Relaxed structures from a DFT study of these cases:
- the Al-F pair (Al on Mo's site and F off-centre on a vacant Mo site) in Mo (Im-3m); 108-site supercell
- Al on Mo's site in Mo (Im-3m); 108-site supercell
- F off-centre on a vacant Mo site in Mo (Im-3m); 108-site supercell

They can include metastable forms, forms that only their symmetry keeps from distorting, and reference structures, such as a clean host or a free molecule. Many lattices were held, and may come from another functional. Learned potentials proposed many of the starting structures, and made any amorphous part.

A supercell with F in place of Mo (1 F and 107 Mo atoms), relaxed in r2SCAN:
108
Lattice="0 -9.4647 -9.4647 9.4647 -9.4647 0 -9.4647 -9.4647 0" pbc="T T T"
Mo -3.147 -25.232 -9.457
Mo -0.008 -25.232 -9.457
Mo -3.147 -22.092 -9.457
Mo -0.008 -22.092 -9.457
Mo -6.31 -18.929 -9.459
Mo 3.155 -18.929 -9.459
F -1.577 -23.662 -7.887
Mo 1.594 -23.662 -7.887
Mo -4.727 -20.512 -7.887
Mo -1.577 -20.49 -7.887
Mo 1.572 -20.512 -7.887
Mo 4.732 -20.506 -7.887
Mo -4.733 -17.353 -7.887
Mo -1.577 -17.354 -7.887
Mo 1.578 -17.353 -7.887
Mo 7.887 -17.369 -7.887
Mo -7.893 -17.347 -7.887
Mo 4.738 -17.347 -7.887
Mo -4.735 -14.197 -7.887
Mo -1.577 -14.197 -7.887
Mo 1.58 -14.197 -7.887
Mo 4.715 -14.197 -7.887
Mo -1.577 -11.04 -7.887
Mo 1.578 -11.041 -7.887
Mo -0.008 -25.232 -6.317
Mo -3.147 -22.092 -6.317
Mo -0.008 -22.092 -6.317
Mo -6.31 -18.929 -6.315
Mo -3.158 -18.926 -6.307
Mo 0.003 -18.926 -6.307
Mo 3.155 -18.929 -6.315
Mo -6.306 -15.777 -6.307
Mo -3.157 -15.777 -6.308
Mo 0.002 -15.777 -6.308
Mo 3.151 -15.777 -6.307
Mo 6.317 -15.767 -6.317
Mo -6.306 -12.617 -6.307
Mo -3.157 -12.617 -6.308
Mo 0.002 -12.617 -6.308
Mo 3.151 -12.617 -6.307
Mo -3.158 -9.468 -6.307
Mo 0.003 -9.468 -6.307
Mo -1.577 -20.512 -4.738
Mo 1.564 -20.52 -4.746
Mo -4.741 -17.361 -4.723
Mo -1.577 -17.353 -4.732
Mo 1.587 -17.361 -4.723
Mo 4.746 -17.339 -4.746
Mo -7.893 -14.197 -4.738
Mo -4.733 -14.197 -4.732
Mo -1.577 -14.197 -4.73
Mo 1.578 -14.197 -4.732
Mo 4.738 -14.197 -4.738
Mo 7.887 -14.197 -4.715
Mo 4.746 -11.055 -4.746
Mo -4.741 -11.033 -4.723
Mo -1.577 -11.041 -4.732
Mo 1.587 -11.033 -4.723
Mo -1.577 -7.882 -4.738
Mo 1.564 -7.874 -4.746
Mo -3.149 -18.929 -3.155
Mo -0.006 -18.929 -3.155
Mo -6.31 -15.769 -3.155
Mo -3.158 -15.777 -3.158
Mo 0.003 -15.777 -3.158
Mo 3.155 -15.769 -3.155
Mo -9.462 -12.617 -3.151
Mo -6.31 -12.625 -3.155
Mo -3.158 -12.617 -3.158
Mo 0.003 -12.617 -3.158
Mo 3.155 -12.625 -3.155
Mo 6.307 -12.617 -3.151
Mo -6.31 -9.465 -3.155
Mo -3.149 -9.465 -3.155
Mo -0.006 -9.465 -3.155
Mo 3.155 -9.465 -3.155
Mo -3.158 -6.313 -3.151
Mo 0.003 -6.313 -3.151
Mo -1.577 -17.347 -1.572
Mo 1.564 -17.339 -1.564
Mo -4.727 -14.197 -1.572
Mo -1.577 -14.197 -1.594
Mo 1.572 -14.197 -1.572
Mo 4.732 -14.197 -1.578
Mo -4.719 -11.055 -1.564
Mo 1.564 -11.055 -1.564
Mo -7.878 -11.033 -1.587
Mo -1.577 -11.048 -1.572
Mo 4.723 -11.033 -1.587
Mo 7.887 -11.041 -1.578
Mo -4.741 -7.896 -1.587
Mo -1.577 -7.888 -1.578
Mo 1.587 -7.896 -1.587
Mo 4.746 -7.874 -1.564
Mo -1.577 -4.732 -1.58
Mo 1.578 -4.732 -1.578
Mo -6.313 -12.617 -0.003
Mo 3.158 -12.617 -0.003
Mo 6.308 -12.617 -0.002
Mo -9.462 -9.468 -0.003
Mo -3.158 -9.461 -0.003
Mo 0.003 -9.461 -0.003
Mo 6.307 -9.468 -0.003
Mo -6.306 -6.313 -0.003
Mo -3.157 -6.312 -0.002
Mo 0.002 -6.312 -0.002
Mo 3.151 -6.313 -0.003
Mo 0.002 -3.153 -0.002

A supercell with interstitial F (1 F and 108 Mo atoms), relaxed in r2SCAN:
109
Lattice="0 -9.4647 -9.4647 9.4647 -9.4647 0 -9.4647 -9.4647 0" pbc="T T T"
Mo 3.153 -25.237 -9.463
Mo -3.157 -22.087 -9.463
Mo 0.002 -22.087 -9.463
Mo 6.308 -22.082 -9.463
Mo -6.312 -18.931 -9.463
Mo 3.157 -18.931 -9.463
Mo 3.157 -15.773 -9.463
Mo 0.002 -12.617 -9.463
Mo -3.161 -18.935 -9.44
Mo 0.006 -18.935 -9.44
Mo -3.161 -15.768 -9.44
Mo 0.006 -15.768 -9.44
Mo 7.887 -17.352 -8.289
Mo -1.577 -23.657 -7.897
Mo 1.574 -23.665 -7.878
Mo -4.74 -20.515 -7.887
Mo -1.577 -20.509 -7.88
Mo 1.586 -20.515 -7.887
Mo 4.736 -20.503 -7.878
Mo -7.883 -17.352 -7.897
Mo -4.735 -17.352 -7.88
Mo -1.577 -17.352 -7.854
Mo 1.58 -17.352 -7.88
Mo 4.728 -17.352 -7.897
Mo -4.74 -14.189 -7.887
Mo -1.577 -14.194 -7.88
Mo 1.586 -14.189 -7.887
Mo 4.736 -14.201 -7.878
Mo -1.577 -11.047 -7.897
Mo 1.574 -11.038 -7.878
Mo -3.149 -22.068 -6.31
Mo -0.006 -22.068 -6.31
Mo -6.294 -18.923 -6.31
Mo -3.154 -18.928 -6.31
Mo -0.001 -18.928 -6.31
Mo 3.139 -18.923 -6.31
Mo -6.294 -15.781 -6.31
Mo -3.154 -15.775 -6.31
Mo -0.001 -15.775 -6.31
Mo 3.139 -15.781 -6.31
Mo -9.379 -15.689 -6.31
Mo 6.224 -15.689 -6.31
Mo -6.31 -12.62 -6.31
Mo -3.149 -12.636 -6.31
Mo -0.006 -12.636 -6.31
Mo 3.155 -12.62 -6.31
Mo -3.241 -9.55 -6.31
Mo 0.086 -9.55 -6.31
F -1.577 -7.887 -6.31
Mo -1.577 -17.352 -4.765
Mo -1.577 -20.509 -4.739
Mo 1.586 -20.515 -4.733
Mo -4.735 -17.352 -4.739
Mo 1.58 -17.352 -4.739
Mo 4.728 -17.352 -4.722
Mo -7.891 -14.201 -4.741
Mo -4.74 -14.189 -4.733
Mo -1.577 -14.194 -4.739
Mo 1.586 -14.189 -4.733
Mo 4.736 -14.201 -4.741
Mo 7.887 -14.193 -4.722
Mo 4.724 -11.05 -4.733
Mo -4.729 -11.038 -4.741
Mo -1.577 -11.047 -4.722
Mo 1.574 -11.038 -4.741
Mo 1.582 -7.887 -4.722
Mo -1.577 -7.887 -4.331
Mo -3.161 -18.935 -3.18
Mo 0.006 -18.935 -3.18
Mo -3.161 -15.768 -3.18
Mo 0.006 -15.768 -3.18
Mo 3.157 -15.773 -3.157
Mo -3.157 -12.617 -3.157
Mo 0.002 -12.617 -3.157
Mo 6.308 -12.622 -3.157
Mo -6.307 -9.466 -3.157
Mo 3.153 -9.466 -3.157
Mo 3.153 -6.308 -3.157
Mo 0.002 -3.157 -3.157
Mo -6.31 -12.62 -3.147
Mo 3.155 -12.62 -3.147
Mo -3.166 -9.475 -3.104
Mo 0.011 -9.475 -3.104
Mo -3.166 -6.299 -3.104
Mo 0.011 -6.299 -3.104
Mo -1.577 -17.352 -1.713
Mo 1.584 -17.352 -1.599
Mo -4.74 -14.189 -1.579
Mo -1.577 -14.19 -1.599
Mo 1.585 -14.189 -1.579
Mo 4.725 -14.189 -1.576
Mo -7.88 -11.05 -1.579
Mo -4.74 -11.05 -1.576
Mo -1.577 -11.049 -1.556
Mo 1.585 -11.05 -1.576
Mo 4.725 -11.05 -1.579
Mo 7.887 -11.049 -1.599
Mo -4.739 -7.887 -1.556
Mo 1.584 -7.887 -1.556
Mo 4.725 -7.887 -1.599
Mo -1.577 -4.725 -1.556
Mo 1.585 -4.725 -1.576
Mo -1.577 -7.887 -1.441
Mo 0.011 -18.94 -0.051
Mo -3.166 -15.764 -0.051
Mo 0.011 -15.764 -0.051
Mo 6.299 -9.475 -0.051
Mo -6.31 -12.62 -0.008
Mo 3.155 -12.62 -0.008

A supercell with Al in place of Mo and F in place of Mo (1 Al, 1 F and 106 Mo atoms), relaxed in r2SCAN:
108
Lattice="0 -9.4647 -9.4647 9.4647 -9.4647 0 -9.4647 -9.4647 0" pbc="T T T"
Mo 3.16 -22.084 -9.462
Mo -6.306 -18.933 -9.461
Mo -0.006 -18.934 -9.459
Mo 3.153 -18.928 -9.455
Mo 6.31 -18.935 -9.462
Mo -6.304 -15.777 -9.461
Mo -3.152 -15.773 -9.462
Mo 0.003 -15.777 -9.46
Mo 3.159 -15.769 -9.459
Mo -3.154 -12.621 -9.456
Mo -0.002 -12.622 -9.462
Mo 0.002 -9.471 -9.461
F -3.214 -22.025 -8.399
Al -1.513 -23.726 -7.911
Mo 1.548 -23.669 -7.887
Mo -4.766 -20.473 -7.935
Mo -1.547 -20.503 -7.929
Mo 1.584 -20.506 -7.885
Mo 4.731 -20.506 -7.887
Mo -7.877 -17.362 -7.896
Mo 1.577 -17.351 -7.895
Mo 4.731 -17.359 -7.885
Mo -4.732 -17.344 -7.885
Mo -1.576 -17.35 -7.885
Mo 7.895 -17.322 -7.887
Mo -4.742 -14.196 -7.886
Mo -1.58 -14.195 -7.885
Mo 1.575 -14.198 -7.885
Mo 4.728 -14.227 -7.929
Mo -1.578 -11.033 -7.886
Mo 1.57 -11.043 -7.885
Mo 0.007 -22.078 -6.313
Mo -6.305 -18.934 -6.322
Mo -3.151 -18.925 -6.319
Mo -0.006 -18.935 -6.321
Mo 3.152 -18.926 -6.301
Mo -6.305 -15.78 -6.297
Mo -3.152 -15.774 -6.304
Mo 0.006 -15.781 -6.297
Mo 3.161 -15.769 -6.321
Mo 6.303 -15.782 -6.313
Mo -6.308 -12.621 -6.307
Mo -3.154 -12.621 -6.294
Mo 0 -12.622 -6.304
Mo 3.15 -12.624 -6.319
Mo -3.153 -9.466 -6.307
Mo 0.006 -9.47 -6.297
Mo 0.029 -6.338 -6.286
Mo 6.296 -12.606 -6.216
Mo 7.886 -14.195 -4.767
Mo -1.58 -20.505 -4.739
Mo 1.576 -20.512 -4.736
Mo -4.731 -17.353 -4.729
Mo -1.584 -17.35 -4.732
Mo 1.578 -17.353 -4.731
Mo 4.737 -17.351 -4.736
Mo -7.881 -14.195 -4.728
Mo -4.733 -14.196 -4.733
Mo -1.579 -14.196 -4.716
Mo 1.576 -14.191 -4.732
Mo 4.73 -14.194 -4.739
Mo -4.735 -11.04 -4.737
Mo -1.578 -11.042 -4.733
Mo 1.578 -11.044 -4.729
Mo 4.738 -11.048 -4.746
Mo -1.579 -7.893 -4.728
Mo 1.576 -7.885 -4.739
Mo -3.15 -18.929 -3.154
Mo 0.008 -18.921 -3.16
Mo 3.146 -15.783 -3.16
Mo 6.311 -15.77 -3.157
Mo -6.31 -12.623 -3.156
Mo 3.155 -12.624 -3.154
Mo 9.461 -12.621 -3.157
Mo -3.151 -9.465 -3.156
Mo 3.147 -9.457 -3.158
Mo 0.007 -6.316 -3.155
Mo -6.298 -15.765 -3.14
Mo -3.153 -15.767 -3.148
Mo -0.014 -15.76 -3.144
Mo -3.156 -12.618 -3.108
Mo -0.007 -12.621 -3.148
Mo 6.307 -12.617 -3.138
Mo -6.293 -9.481 -3.141
Mo -0.009 -9.477 -3.14
Mo -1.576 -17.361 -1.582
Mo 1.574 -17.349 -1.582
Mo -4.737 -14.189 -1.571
Mo 1.586 -14.198 -1.582
Mo 4.731 -14.195 -1.582
Mo -7.898 -11.037 -1.585
Mo -4.735 -11.039 -1.577
Mo -1.586 -11.038 -1.571
Mo 1.584 -11.044 -1.578
Mo 4.729 -11.038 -1.583
Mo 7.886 -11.041 -1.582
Mo -4.738 -7.877 -1.585
Mo -1.575 -7.878 -1.581
Mo 1.58 -7.89 -1.584
Mo 4.734 -7.894 -1.578
Mo -1.579 -4.731 -1.588
Mo 1.568 -4.735 -1.581
Mo -1.588 -14.187 -1.517
Mo 0.027 -15.802 -0.022
Mo -6.327 -12.62 -0.028
Mo 0.028 -12.605 -0.029
Mo -3.155 -9.447 -0.028
Mo 6.295 -6.338 -0.029

A supercell with Al in place of Mo and F in place of Mo (1 Al, 1 F and 106 Mo atoms), relaxed in r2SCAN:
108
Lattice="0 -9.4647 -9.4647 9.4647 -9.4647 0 -9.4647 -9.4647 0" pbc="T T T"
Mo 3.152 -25.236 -9.463
F -4.207 -22.09 -9.459
Mo 6.303 -22.086 -9.463
Mo -6.303 -18.925 -9.461
Mo 3.152 -18.932 -9.459
Mo -3.155 -15.772 -9.463
Mo 0.001 -15.774 -9.463
Mo -0.017 -12.621 -9.463
Mo 3.072 -12.622 -9.462
Al -1.641 -23.593 -7.956
Mo 1.533 -23.661 -7.888
Mo -4.7 -20.468 -7.855
Mo -1.59 -20.548 -7.892
Mo 1.582 -20.504 -7.888
Mo 4.731 -20.509 -7.89
Mo -7.885 -17.356 -7.892
Mo -1.576 -17.356 -7.886
Mo 1.576 -17.352 -7.893
Mo 4.727 -17.368 -7.887
Mo -4.736 -17.341 -7.888
Mo 7.893 -17.317 -7.885
Mo -4.746 -14.196 -7.888
Mo -1.576 -14.198 -7.886
Mo 1.593 -14.195 -7.889
Mo -1.575 -11.03 -7.886
Mo 1.582 -11.043 -7.889
Mo 4.803 -14.236 -7.848
Mo 0.004 -22.074 -6.305
Mo 3.152 -22.086 -6.313
Mo -6.299 -18.935 -6.318
Mo -3.16 -18.934 -6.315
Mo -0.02 -18.94 -6.324
Mo 3.143 -18.924 -6.304
Mo 6.308 -18.927 -6.308
Mo -6.317 -15.779 -6.305
Mo -3.157 -15.779 -6.305
Mo 0.009 -15.785 -6.3
Mo 3.17 -15.765 -6.32
Mo 6.297 -15.774 -6.31
Mo -3.155 -12.621 -6.312
Mo 0.001 -12.621 -6.31
Mo 3.16 -12.619 -6.306
Mo 6.304 -12.595 -6.253
Mo 0.006 -9.461 -6.301
Mo 0 -6.316 -6.303
Mo 7.893 -14.199 -4.767
Mo -1.574 -20.501 -4.72
Mo 1.575 -20.51 -4.735
Mo -4.73 -17.353 -4.731
Mo 1.58 -17.354 -4.73
Mo -1.576 -17.35 -4.735
Mo 4.739 -17.35 -4.735
Mo -7.885 -14.192 -4.729
Mo -4.736 -14.197 -4.743
Mo -1.576 -14.199 -4.728
Mo 1.576 -14.191 -4.733
Mo 4.727 -14.197 -4.716
Mo -4.737 -11.039 -4.744
Mo -1.575 -11.039 -4.741
Mo 1.578 -11.041 -4.73
Mo 4.73 -11.041 -4.722
Mo -1.574 -7.892 -4.728
Mo 1.571 -7.879 -4.741
Mo -3.152 -18.927 -3.157
Mo 0.006 -18.919 -3.165
Mo 3.143 -15.781 -3.16
Mo 6.308 -15.776 -3.157
Mo -6.303 -12.623 -3.16
Mo -3.133 -12.62 -3.167
Mo -0.003 -12.62 -3.156
Mo 3.152 -12.625 -3.152
Mo -3.159 -9.469 -3.151
Mo 3.143 -9.458 -3.162
Mo 0.006 -6.318 -3.159
Mo 0 -3.156 -3.152
Mo -6.299 -15.766 -3.15
Mo -3.16 -15.769 -3.15
Mo -0.02 -15.76 -3.144
Mo 6.308 -12.619 -3.145
Mo -6.293 -9.479 -3.14
Mo -0.017 -9.474 -3.146
Mo -1.574 -17.365 -1.584
Mo 1.575 -17.349 -1.574
Mo -4.7 -14.229 -1.616
Mo 1.582 -14.197 -1.58
Mo 4.731 -14.194 -1.576
Mo -7.884 -11.041 -1.579
Mo -4.697 -11.003 -1.616
Mo -1.59 -11.041 -1.578
Mo 1.578 -11.042 -1.577
Mo 4.729 -11.041 -1.578
Mo 7.888 -11.041 -1.578
Mo -4.737 -7.875 -1.581
Mo -1.575 -7.879 -1.581
Mo 1.578 -7.89 -1.579
Mo 4.73 -7.898 -1.579
Mo -1.575 -4.734 -1.589
Mo 1.582 -4.731 -1.576
Mo -1.59 -14.192 -1.536
Mo 0.004 -15.78 -0.01
Mo 0.003 -12.589 -0.03
Mo 3.151 -12.619 -0.001
Mo -3.133 -9.452 0.001
Mo -0.003 -9.464 0
Mo 6.308 -9.475 0
Mo 6.304 -6.367 -0.024
Mo 3.16 -6.314 -0.001
Mo 0 -0.003 0.001

A supercell with Al in place of Mo and F in place of Mo (1 Al, 1 F and 106 Mo atoms), relaxed in r2SCAN:
108
Lattice="0 -9.4647 -9.4647 9.4647 -9.4647 0 -9.4647 -9.4647 0" pbc="T T T"
Mo 3.135 -25.23 -9.456
Mo 3.135 -22.093 -9.456
Mo -6.308 -18.933 -9.462
Mo -3.157 -18.924 -9.46
Mo 3.157 -18.926 -9.462
Mo 6.307 -18.935 -9.46
Mo -3.159 -15.772 -9.463
Mo -0.005 -15.771 -9.462
Mo -3.159 -12.622 -9.463
Mo -0.005 -12.623 -9.462
Al -1.744 -23.662 -7.887
F 0.167 -23.662 -7.887
Mo -4.734 -20.503 -7.887
Mo -1.575 -20.53 -7.887
Mo 1.598 -20.503 -7.887
Mo 4.73 -20.512 -7.887
Mo -7.867 -17.356 -7.887
Mo -1.578 -17.358 -7.887
Mo 1.579 -17.351 -7.887
Mo 4.731 -17.356 -7.887
Mo -4.735 -17.347 -7.887
Mo 7.89 -17.328 -7.887
Mo -4.768 -14.197 -7.887
Mo -1.586 -14.197 -7.887
Mo 1.584 -14.197 -7.887
Mo 4.756 -14.197 -7.887
Mo -1.578 -11.036 -7.887
Mo 1.579 -11.043 -7.887
Mo 3.135 -22.093 -6.319
Mo -3.157 -18.924 -6.315
Mo -0.003 -18.911 -6.308
Mo 3.157 -18.926 -6.312
Mo 6.307 -18.935 -6.315
Mo -6.33 -15.766 -6.319
Mo -3.159 -15.772 -6.312
Mo -0.005 -15.771 -6.313
Mo 3.153 -15.776 -6.308
Mo 6.298 -15.795 -6.29
Mo -3.159 -12.622 -6.312
Mo -0.005 -12.623 -6.313
Mo 3.153 -12.618 -6.308
Mo 6.298 -12.6 -6.29
Mo -0.003 -9.483 -6.308
Mo 3.157 -9.468 -6.312
Mo 0.038 -22.008 -6.233
Mo 0.038 -6.386 -6.233
Mo 7.89 -14.197 -4.756
Mo -1.562 -20.511 -4.737
Mo 1.57 -20.511 -4.737
Mo -1.586 -17.357 -4.728
Mo 1.582 -17.356 -4.728
Mo 4.741 -17.359 -4.726
Mo -4.747 -17.347 -4.738
Mo -7.867 -14.197 -4.728
Mo -4.735 -14.197 -4.738
Mo -1.578 -14.197 -4.727
Mo 1.579 -14.197 -4.733
Mo 4.731 -14.197 -4.728
Mo -4.747 -11.048 -4.738
Mo -1.586 -11.037 -4.728
Mo 1.582 -11.038 -4.728
Mo 4.741 -11.036 -4.726
Mo -1.562 -7.883 -4.737
Mo 1.57 -7.883 -4.737
Mo 0.001 -18.929 -3.155
Mo -3.157 -15.769 -3.161
Mo -0.003 -15.776 -3.173
Mo 3.157 -15.772 -3.158
Mo -6.308 -12.622 -3.152
Mo -3.157 -12.625 -3.161
Mo -0.003 -12.618 -3.173
Mo 3.157 -12.622 -3.158
Mo -6.308 -9.465 -3.155
Mo -3.156 -9.465 -3.155
Mo 0.001 -9.465 -3.155
Mo 3.156 -9.465 -3.155
Mo 6.308 -9.465 -3.155
Mo 3.157 -6.307 -3.152
Mo 6.307 -15.769 -3.149
Mo 6.307 -12.625 -3.149
Mo -0.003 -6.311 -3.137
Mo -0.003 -3.154 -3.137
Mo -1.562 -17.348 -1.573
Mo 1.57 -17.347 -1.573
Mo -4.734 -14.197 -1.582
Mo -1.575 -14.197 -1.554
Mo 1.598 -14.197 -1.582
Mo 4.73 -14.197 -1.572
Mo -7.883 -11.038 -1.581
Mo -4.724 -11.036 -1.584
Mo -1.562 -11.047 -1.573
Mo 1.57 -11.047 -1.573
Mo 4.718 -11.048 -1.572
Mo 7.878 -11.037 -1.582
Mo -4.747 -7.882 -1.572
Mo -1.586 -7.892 -1.582
Mo 1.582 -7.891 -1.581
Mo 4.741 -7.894 -1.584
Mo -1.578 -4.732 -1.583
Mo 1.579 -4.732 -1.577
Mo 0.038 -15.851 -0.077
Mo 0.038 -12.543 -0.077
Mo -3.167 -12.6 -0.02
Mo -0.003 -9.447 -0.001
Mo 3.153 -6.311 -0.001
Mo 6.298 -6.33 -0.02
Mo 3.153 -3.154 -0.001
Mo -0.003 -0.018 -0.001

A supercell with Al in place of Mo and F in place of Mo (1 Al, 1 F and 106 Mo atoms), relaxed in r2SCAN:
108
Lattice="0 -9.4647 -9.4647 9.4647 -9.4647 0 -9.4647 -9.4647 0" pbc="T T T"
Mo 3.157 -22.087 -9.463
Mo -6.312 -18.94 -9.462
Mo 3.154 -18.929 -9.463
Mo -6.307 -15.776 -9.462
Mo -0.002 -15.773 -9.46
Mo 3.155 -15.769 -9.463
Al -1.572 -23.652 -7.887
Mo 1.537 -23.662 -7.887
F -4.702 -21.546 -7.887
Mo -1.557 -20.515 -7.887
Mo 1.583 -20.504 -7.887
Mo 4.733 -20.515 -7.887
Mo -7.879 -17.36 -7.887
Mo -4.732 -17.395 -7.887
Mo -1.582 -17.363 -7.887
Mo 1.579 -17.35 -7.887
Mo 4.728 -17.372 -7.887
Mo 7.885 -17.315 -7.887
Mo 4.774 -14.28 -7.887
Mo -4.742 -14.209 -7.887
Mo -1.579 -14.201 -7.887
Mo 1.586 -14.192 -7.887
Mo -1.579 -11.036 -7.887
Mo 1.568 -11.023 -7.887
Mo 0.025 -22.069 -6.291
Mo -3.143 -22.027 -6.27
Mo -3.155 -18.934 -6.31
Mo 0.006 -18.923 -6.307
Mo 3.154 -18.929 -6.312
Mo -6.307 -15.776 -6.312
Mo -3.155 -15.774 -6.31
Mo -0.002 -15.773 -6.315
Mo 3.155 -15.769 -6.311
Mo 6.292 -15.789 -6.296
Mo -6.308 -12.622 -6.312
Mo -3.156 -12.622 -6.309
Mo -0.009 -12.623 -6.309
Mo 3.115 -12.587 -6.275
Mo -3.153 -9.467 -6.31
Mo -0.008 -9.466 -6.308
Mo 3.153 -9.475 -6.313
Mo 0.018 -6.329 -6.297
Mo 7.882 -14.189 -4.78
Mo -1.584 -20.509 -4.737
Mo 1.572 -20.513 -4.734
Mo -4.735 -17.357 -4.733
Mo -1.588 -17.366 -4.742
Mo 1.571 -17.348 -4.719
Mo 4.737 -17.349 -4.736
Mo -7.888 -14.21 -4.724
Mo -4.731 -14.2 -4.733
Mo -1.571 -14.21 -4.717
Mo 1.586 -14.185 -4.739
Mo 4.73 -14.188 -4.728
Mo -4.736 -11.04 -4.733
Mo -1.576 -11.048 -4.729
Mo 1.583 -11.043 -4.733
Mo 4.734 -11.021 -4.72
Mo -1.567 -7.889 -4.72
Mo 1.586 -7.9 -4.747
Mo -0.002 -22.078 -3.155
Mo -0.002 -18.924 -3.155
Mo 3.153 -18.926 -3.162
Mo -6.307 -15.772 -3.156
Mo -3.158 -15.772 -3.155
Mo -0.001 -15.772 -3.157
Mo 3.158 -15.772 -3.154
Mo 6.307 -15.772 -3.155
Mo -6.31 -12.624 -3.164
Mo -3.153 -12.622 -3.157
Mo -0.002 -12.613 -3.155
Mo 6.312 -12.622 -3.153
Mo -3.149 -9.461 -3.161
Mo -0.002 -9.46 -3.155
Mo -0.001 -6.307 -3.153
Mo -3.149 -18.926 -3.148
Mo 3.155 -12.624 -3.146
Mo 3.153 -9.462 -3.148
Mo -1.567 -17.353 -1.59
Mo 1.586 -17.364 -1.563
Mo -4.735 -14.188 -1.582
Mo 1.577 -14.21 -1.586
Mo 4.733 -14.2 -1.577
Mo -7.882 -11.043 -1.577
Mo -4.731 -11.021 -1.59
Mo -1.584 -11.045 -1.573
Mo 1.572 -11.048 -1.576
Mo 4.729 -11.04 -1.577
Mo 7.888 -11.048 -1.581
Mo -4.735 -7.892 -1.577
Mo -1.588 -7.901 -1.567
Mo 1.571 -7.883 -1.59
Mo 4.737 -7.884 -1.574
Mo -1.571 -4.745 -1.593
Mo 1.586 -4.72 -1.571
Mo -1.583 -14.189 -1.53
Mo 0.018 -15.793 -0.013
Mo -6.349 -12.587 -0.035
Mo -3.143 -12.562 -0.039
Mo 0.025 -12.604 -0.018
Mo -3.155 -9.469 0.001
Mo 0.006 -9.458 -0.003
Mo 6.312 -9.467 0
Mo 9.457 -9.466 -0.002
Mo -3.155 -6.309 0
Mo 6.292 -6.324 -0.014
Mo -3.156 -3.157 -0.001
Mo -0.009 -3.158 -0.001

A supercell with Al in place of Mo and F in place of Mo (1 Al, 1 F and 106 Mo atoms), relaxed in r2SCAN:
108
Lattice="0 -9.4647 -9.4647 9.4647 -9.4647 0 -9.4647 -9.4647 0" pbc="T T T"
Mo -0.006 -18.932 -9.46
Mo 3.154 -18.929 -9.457
Mo -6.305 -15.776 -9.462
Mo -3.152 -15.777 -9.463
Mo 0.004 -15.778 -9.463
Mo 3.157 -15.769 -9.46
Mo -3.15 -12.624 -9.461
Mo 0.002 -12.623 -9.463
Mo 0.001 -9.469 -9.462
F -2.895 -22.345 -8.412
Al -1.533 -23.706 -7.922
Mo 1.544 -23.665 -7.889
Mo -4.781 -20.458 -7.878
Mo -1.569 -20.489 -7.922
Mo 1.585 -20.503 -7.884
Mo 4.73 -20.505 -7.887
Mo -7.879 -17.36 -7.896
Mo -1.577 -17.351 -7.886
Mo 1.576 -17.35 -7.894
Mo 4.728 -17.36 -7.884
Mo -4.731 -17.335 -7.886
Mo 7.89 -17.319 -7.889
Mo -4.743 -14.193 -7.888
Mo -1.579 -14.195 -7.888
Mo 1.577 -14.197 -7.886
Mo 4.715 -14.205 -7.922
Mo -1.581 -11.031 -7.888
Mo 1.56 -11.043 -7.886
Mo 0.008 -22.069 -6.313
Mo -6.301 -18.938 -6.329
Mo -3.152 -18.923 -6.316
Mo -0.005 -18.935 -6.318
Mo 3.153 -18.928 -6.299
Mo -6.307 -15.779 -6.3
Mo -3.152 -15.773 -6.307
Mo 0.007 -15.781 -6.301
Mo 3.16 -15.769 -6.318
Mo 6.295 -15.783 -6.313
Mo -6.306 -12.621 -6.306
Mo -3.153 -12.622 -6.298
Mo -0.002 -12.622 -6.307
Mo 3.149 -12.622 -6.316
Mo -3.153 -9.468 -6.306
Mo 0.004 -9.467 -6.3
Mo 0.024 -6.334 -6.293
Mo 6.286 -12.596 -6.227
Mo 7.887 -14.197 -4.781
Mo -1.58 -20.504 -4.736
Mo 1.579 -20.512 -4.732
Mo -4.734 -17.351 -4.729
Mo -1.585 -17.351 -4.735
Mo 1.582 -17.356 -4.729
Mo 4.738 -17.353 -4.732
Mo -7.882 -14.192 -4.728
Mo -4.732 -14.195 -4.733
Mo -1.579 -14.196 -4.723
Mo 1.576 -14.19 -4.735
Mo 4.73 -14.194 -4.736
Mo -4.733 -11.042 -4.731
Mo -1.579 -11.042 -4.733
Mo 1.576 -11.041 -4.729
Mo 4.736 -11.045 -4.73
Mo -1.582 -7.893 -4.728
Mo 1.57 -7.879 -4.741
Mo -3.15 -18.93 -3.156
Mo 0.01 -18.923 -3.16
Mo -3.154 -15.77 -3.155
Mo 3.148 -15.784 -3.16
Mo 6.313 -15.772 -3.158
Mo -6.307 -12.624 -3.151
Mo -0.005 -12.621 -3.155
Mo 3.155 -12.625 -3.156
Mo 9.463 -12.622 -3.158
Mo -3.15 -9.468 -3.151
Mo 3.144 -9.454 -3.163
Mo 0.006 -6.316 -3.159
Mo -6.299 -15.763 -3.142
Mo -0.014 -15.76 -3.148
Mo -3.152 -12.623 -3.109
Mo 6.308 -12.618 -3.146
Mo -6.291 -9.484 -3.138
Mo -0.012 -9.475 -3.142
Mo -1.574 -17.364 -1.585
Mo 1.578 -17.352 -1.58
Mo -4.73 -14.194 -1.569
Mo 1.59 -14.201 -1.585
Mo 4.731 -14.196 -1.583
Mo -7.894 -11.04 -1.581
Mo -4.725 -11.05 -1.563
Mo -1.58 -11.044 -1.569
Mo 1.585 -11.042 -1.578
Mo 4.729 -11.039 -1.582
Mo 7.886 -11.041 -1.583
Mo -4.734 -7.881 -1.581
Mo -1.577 -7.882 -1.579
Mo 1.58 -7.89 -1.582
Mo 4.733 -7.895 -1.578
Mo -1.576 -4.734 -1.591
Mo 1.572 -4.733 -1.579
Mo -1.577 -14.197 -1.541
Mo 0.018 -15.792 -0.021
Mo -6.301 -12.612 -0.009
Mo 0.052 -12.596 -0.04
Mo 3.166 -12.62 0.001
Mo -6.309 -9.466 -0.001
Mo -3.163 -9.473 -0.009
Mo 6.31 -9.476 0.001
Mo 6.286 -6.362 -0.04
